Relaxed structures: Zr2AgIn

One point defect at a time was put into Zr2AgIn: Zr vacancy; O interstitial. The perfect cell has 32 atoms. Its lattice was held, and the atoms relaxed.

A neutral Zr vacancy in Zr2AgIn (P4/mmm), 32-atom cell, relaxed in r2SCAN:
{"group": "I4mm", "cell": {"a": 8.875, "c": 16.896}, "sites": [["Ag", "8d", 0, 0.2468, 0.0002], ["Ag", "8d", 0, 0.2472, 0.502], ["In", "8d", 0, 0.2462, 0.2481], ["In", "8d", 0, 0.2516, 0.7501], ["Zr", "2a", 0, 0, 0.3817], ["Zr", "2a", 0, 0, 0.6237], ["Zr", "2a", 0, 0, 0.8803], ["Zr", "4b", 0, 0.5, 0.1221], ["Zr", "4b", 0, 0.5, 0.3818], ["Zr", "8c", 0.2455, 0.2455, 0.119], ["Zr", "8c", 0.2479, 0.2479, 0.3773]]}

A neutral Zr vacancy in Zr2AgIn (P4/mmm), 32-atom cell, relaxed in PBEsol:
{"group": "I4mm", "cell": {"a": 8.768, "c": 16.752}, "sites": [["Ag", "8d", 0, 0.2461, 0.0002], ["Ag", "8d", 0, 0.2479, 0.502], ["In", "8d", 0, 0.2457, 0.2481], ["In", "8d", 0, 0.2516, 0.7499], ["Zr", "2a", 0, 0, 0.3822], ["Zr", "2a", 0, 0, 0.623], ["Zr", "2a", 0, 0, 0.8804], ["Zr", "4b", 0, 0.5, 0.1215], ["Zr", "4b", 0, 0.5, 0.3822], ["Zr", "8c", 0.2457, 0.2457, 0.1189], ["Zr", "8c", 0.2482, 0.2482, 0.3776]]}

A neutral O interstitial in Zr2AgIn (P4/mmm), 32-atom cell, relaxed in r2SCAN:
{"group": "I4mm", "cell": {"a": 8.875, "c": 16.896}, "sites": [["Ag", "2a", 0, 0, 0.4989], ["Ag", "2a", 0, 0, 0.9854], ["Ag", "4b", 0, 0.5, 0.001], ["Ag", "8c", 0.2482, 0.2482, 0.0004], ["In", "2a", 0, 0, 0.2676], ["In", "2a", 0, 0, 0.7501], ["In", "4b", 0, 0.5, 0.2483], ["In", "8c", 0.2485, 0.2485, 0.2498], ["O", "2a", 0, 0, 0.1273], ["Zr", "8d", 0, 0.2474, 0.6209], ["Zr", "8d", 0, 0.2507, 0.1187], ["Zr", "8d", 0, 0.2521, 0.877], ["Zr", "8d", 0, 0.255, 0.3813]]}

A neutral O interstitial in Zr2AgIn (P4/mmm), 32-atom cell, relaxed in PBEsol:
{"group": "I4mm", "cell": {"a": 8.768, "c": 16.752}, "sites": [["Ag", "2a", 0, 0, 0.499], ["Ag", "2a", 0, 0, 0.9857], ["Ag", "4b", 0, 0.5, 0.0013], ["Ag", "8c", 0.2485, 0.2485, 0.0002], ["In", "2a", 0, 0, 0.2673], ["In", "2a", 0, 0, 0.7502], ["In", "4b", 0, 0.5, 0.2483], ["In", "8c", 0.2486, 0.2486, 0.2498], ["O", "2a", 0, 0, 0.1264], ["Zr", "8d", 0, 0.2472, 0.6207], ["Zr", "8d", 0, 0.2512, 0.1185], ["Zr", "8d", 0, 0.2522, 0.8774], ["Zr", "8d", 0, 0.2549, 0.3817]]}
